Relaxed structures from a DFT study of RhCl(PF3) adsorbed on Rh(111) precovered with 4.0 I per nm²

They can include metastable forms and reference structures, such as a clean host or a free molecule. Learned potentials proposed many of the starting structures, and made any amorphous part.

A slab (ClF3I4PRh65), relaxed in rev-vdW-DF2 with the first 32 atoms held:
74
Lattice="10.7803 0 0 -5.3901 9.336 0 0 0 25" pbc="T T F"
Rh 0 1.556 6
Rh 2.695 1.556 6
Rh 5.39 1.556 6
Rh 8.085 1.556 6
Rh -1.347 3.89 6
Rh 1.347 3.89 6
Rh 4.043 3.89 6
Rh 6.738 3.89 6
Rh -2.695 6.224 6
Rh 0 6.224 6
Rh 2.695 6.224 6
Rh 5.39 6.224 6
Rh -4.043 8.558 6
Rh -1.348 8.558 6
Rh 1.348 8.558 6
Rh 4.043 8.558 6
Rh 1.347 0.778 8.2
Rh 4.043 0.778 8.2
Rh 6.738 0.778 8.2
Rh 9.433 0.778 8.2
Rh 0 3.112 8.2
Rh 2.695 3.112 8.2
Rh 5.39 3.112 8.2
Rh 8.085 3.112 8.2
Rh -1.347 5.446 8.2
Rh 1.347 5.446 8.2
Rh 4.043 5.446 8.2
Rh 6.738 5.446 8.2
Rh -2.695 7.78 8.2
Rh 0 7.78 8.2
Rh 2.695 7.78 8.2
Rh 5.39 7.78 8.2
Rh 4.032 2.322 10.343
Rh 2.692 4.67 10.342
Rh -0.001 0.001 10.363
Rh 2.687 0 10.38
Rh 5.383 0.008 10.383
Rh 8.086 0 10.386
Rh -1.343 2.341 10.375
Rh 1.344 2.343 10.392
Rh 6.733 2.332 10.37
Rh -2.693 4.679 10.376
Rh 0.005 4.672 10.401
Rh 5.401 4.678 10.363
Rh -1.354 7.006 10.363
Rh 1.341 6.998 10.37
Rh 4.041 7.001 10.398
Rh 6.72 6.996 10.405
Rh 4.059 3.89 12.446
Rh 8.056 1.527 12.547
Rh 2.689 1.56 12.55
Rh 6.717 3.906 12.53
Rh 2.664 6.242 12.549
Rh -1.343 8.569 12.545
Rh 1.36 8.556 12.523
Rh 0.012 1.585 12.562
Rh 5.369 1.554 12.592
Rh -1.307 3.894 12.559
Rh 1.356 3.904 12.599
Rh -2.713 6.227 12.56
Rh 0.021 6.224 12.588
Rh 5.375 6.201 12.63
Rh -4.054 8.555 12.555
Rh 4.007 8.554 12.573
Rh 2.947 4.641 14.615
I 0.014 0.047 14.724
I 8.05 3.109 14.701
I -1.382 7.06 14.719
I 3.88 2.088 14.853
Cl 5.049 5.845 14.967
P 1.73 5.097 16.323
F 0.248 4.526 16.455
F 1.396 6.598 16.735
F 2.227 4.62 17.758

A slab (ClF3I4PRh65), relaxed in rev-vdW-DF2 with the first 32 atoms held:
74
Lattice="10.7803 0 0 -5.3901 9.336 0 0 0 25" pbc="T T F"
Rh 0 1.556 6
Rh 2.695 1.556 6
Rh 5.39 1.556 6
Rh 8.085 1.556 6
Rh -1.347 3.89 6
Rh 1.347 3.89 6
Rh 4.043 3.89 6
Rh 6.738 3.89 6
Rh -2.695 6.224 6
Rh 0 6.224 6
Rh 2.695 6.224 6
Rh 5.39 6.224 6
Rh -4.043 8.558 6
Rh -1.348 8.558 6
Rh 1.348 8.558 6
Rh 4.043 8.558 6
Rh 1.347 0.778 8.2
Rh 4.043 0.778 8.2
Rh 6.738 0.778 8.2
Rh 9.433 0.778 8.2
Rh 0 3.112 8.2
Rh 2.695 3.112 8.2
Rh 5.39 3.112 8.2
Rh 8.085 3.112 8.2
Rh -1.347 5.446 8.2
Rh 1.347 5.446 8.2
Rh 4.043 5.446 8.2
Rh 6.738 5.446 8.2
Rh -2.695 7.78 8.2
Rh 0 7.78 8.2
Rh 2.695 7.78 8.2
Rh 5.39 7.78 8.2
Rh 4.033 2.324 10.345
Rh 2.692 4.674 10.342
Rh 5.387 0.008 10.384
Rh 8.082 0.001 10.407
Rh 10.774 0.001 10.366
Rh -1.344 2.336 10.377
Rh 1.344 2.339 10.389
Rh 6.734 2.331 10.375
Rh -2.692 4.673 10.365
Rh 0.007 4.671 10.398
Rh 5.4 4.678 10.362
Rh -1.353 7.005 10.366
Rh 1.345 7.006 10.368
Rh 4.038 7.005 10.398
Rh 6.716 6.997 10.401
Rh -2.699 9.333 10.386
Rh 4.05 3.897 12.449
Rh 6.718 3.913 12.527
Rh -2.708 6.23 12.531
Rh -1.386 8.555 12.543
Rh 8.064 1.54 12.553
Rh 0.012 1.585 12.564
Rh 2.686 1.558 12.55
Rh 5.367 1.575 12.59
Rh -1.308 3.914 12.562
Rh 1.35 3.899 12.592
Rh 0 6.191 12.556
Rh 2.679 6.22 12.55
Rh 5.382 6.207 12.635
Rh -4.038 8.539 12.568
Rh 1.373 8.566 12.569
Rh 4.019 8.556 12.572
Rh 2.919 4.601 14.633
I 0.032 0.05 14.726
I 8.065 3.184 14.701
I -0.039 7.767 14.697
I 3.884 2.099 14.849
Cl 5.001 5.86 14.967
F 0.099 4.69 16.317
P 1.685 4.832 16.378
F 1.719 6.146 17.278
F 1.898 3.788 17.562

A slab (ClF3I4PRh65), relaxed in rev-vdW-DF2 with the first 32 atoms held:
74
Lattice="10.7803 0 0 -5.3901 9.336 0 0 0 25" pbc="T T F"
Rh 0 1.556 6
Rh 2.695 1.556 6
Rh 5.39 1.556 6
Rh 8.085 1.556 6
Rh -1.347 3.89 6
Rh 1.347 3.89 6
Rh 4.043 3.89 6
Rh 6.738 3.89 6
Rh -2.695 6.224 6
Rh 0 6.224 6
Rh 2.695 6.224 6
Rh 5.39 6.224 6
Rh -4.043 8.558 6
Rh -1.348 8.558 6
Rh 1.348 8.558 6
Rh 4.043 8.558 6
Rh 1.347 0.778 8.2
Rh 4.043 0.778 8.2
Rh 6.738 0.778 8.2
Rh 9.433 0.778 8.2
Rh 0 3.112 8.2
Rh 2.695 3.112 8.2
Rh 5.39 3.112 8.2
Rh 8.085 3.112 8.2
Rh -1.347 5.446 8.2
Rh 1.347 5.446 8.2
Rh 4.043 5.446 8.2
Rh 6.738 5.446 8.2
Rh -2.695 7.78 8.2
Rh 0 7.78 8.2
Rh 2.695 7.78 8.2
Rh 5.39 7.78 8.2
Rh 2.686 0.008 10.383
Rh 5.389 0.002 10.359
Rh 10.773 0.006 10.373
Rh 1.342 2.337 10.361
Rh 4.045 2.33 10.377
Rh 6.734 2.336 10.371
Rh 9.422 2.332 10.39
Rh 0.003 4.672 10.365
Rh 2.685 4.665 10.375
Rh 5.389 4.673 10.38
Rh 8.085 4.666 10.362
Rh -4.044 7.005 10.368
Rh -1.36 7.007 10.367
Rh 1.348 7.005 10.382
Rh 4.029 6.995 10.383
Rh 2.699 9.332 10.377
Rh 8.1 1.556 12.547
Rh 4.05 3.885 12.514
Rh 5.377 6.191 12.549
Rh -0.019 6.272 12.519
Rh 1.33 8.526 12.545
Rh -4.003 8.563 12.544
Rh -1.363 8.557 12.522
Rh -0.012 1.557 12.558
Rh 2.702 1.552 12.583
Rh 5.343 1.58 12.559
Rh -1.327 3.885 12.564
Rh 1.33 3.909 12.577
Rh 6.711 3.892 12.559
Rh -2.689 6.231 12.56
Rh 2.687 6.206 12.58
Rh 4.026 8.57 12.552
I 6.676 0.742 14.708
I 5.425 7.79 14.708
I 1.282 2.334 14.803
I -2.561 4.628 14.766
Rh 0.209 5.093 14.852
Cl 2.438 5.891 14.896
F -1.268 7.618 16.22
P -0.322 6.375 16.5
F 0.812 7.163 17.269
F -1.104 5.834 17.773

A slab (ClF3I4PRh65), relaxed in rev-vdW-DF2 with the first 32 atoms held:
74
Lattice="10.7803 0 0 -5.3901 9.336 0 0 0 25" pbc="T T F"
Rh 0 1.556 6
Rh 2.695 1.556 6
Rh 5.39 1.556 6
Rh 8.085 1.556 6
Rh -1.347 3.89 6
Rh 1.347 3.89 6
Rh 4.043 3.89 6
Rh 6.738 3.89 6
Rh -2.695 6.224 6
Rh 0 6.224 6
Rh 2.695 6.224 6
Rh 5.39 6.224 6
Rh -4.043 8.558 6
Rh -1.348 8.558 6
Rh 1.348 8.558 6
Rh 4.043 8.558 6
Rh 1.347 0.778 8.2
Rh 4.043 0.778 8.2
Rh 6.738 0.778 8.2
Rh 9.433 0.778 8.2
Rh 0 3.112 8.2
Rh 2.695 3.112 8.2
Rh 5.39 3.112 8.2
Rh 8.085 3.112 8.2
Rh -1.347 5.446 8.2
Rh 1.347 5.446 8.2
Rh 4.043 5.446 8.2
Rh 6.738 5.446 8.2
Rh -2.695 7.78 8.2
Rh 0 7.78 8.2
Rh 2.695 7.78 8.2
Rh 5.39 7.78 8.2
Rh 2.687 0.004 10.396
Rh 5.385 0.004 10.379
Rh 8.063 0.008 10.381
Rh 1.344 2.329 10.37
Rh 4.033 2.337 10.361
Rh 6.734 2.33 10.373
Rh 9.435 2.327 10.381
Rh -2.695 4.669 10.363
Rh 0.003 4.67 10.384
Rh 2.699 4.681 10.38
Rh 5.395 4.665 10.377
Rh -4.044 7.015 10.369
Rh -1.349 7.009 10.362
Rh 1.354 7.003 10.387
Rh 4.035 7.008 10.366
Rh 5.38 9.334 10.375
Rh -1.309 3.909 12.548
Rh 1.338 3.904 12.507
Rh 4.048 3.918 12.543
Rh 6.729 3.922 12.546
Rh -2.705 6.233 12.524
Rh 5.414 6.207 12.514
Rh 4.034 8.548 12.537
Rh -1.392 8.562 12.543
Rh 8.089 1.519 12.552
Rh 0.001 1.567 12.575
Rh 2.695 1.572 12.557
Rh 5.395 1.555 12.557
Rh -0.002 6.19 12.554
Rh 2.707 6.214 12.614
Rh -4.071 8.514 12.636
Rh 1.374 8.574 12.561
I 4.109 2.441 14.742
I 8.132 3.129 14.699
Rh 5.065 7.504 14.72
I -0.086 7.773 14.695
I 0.621 0.598 14.932
Cl 3.07 6.242 14.958
F -2.995 6.335 16.084
P 6.22 6.546 16.274
F 5.875 5.068 16.742
F 6.306 7.197 17.722
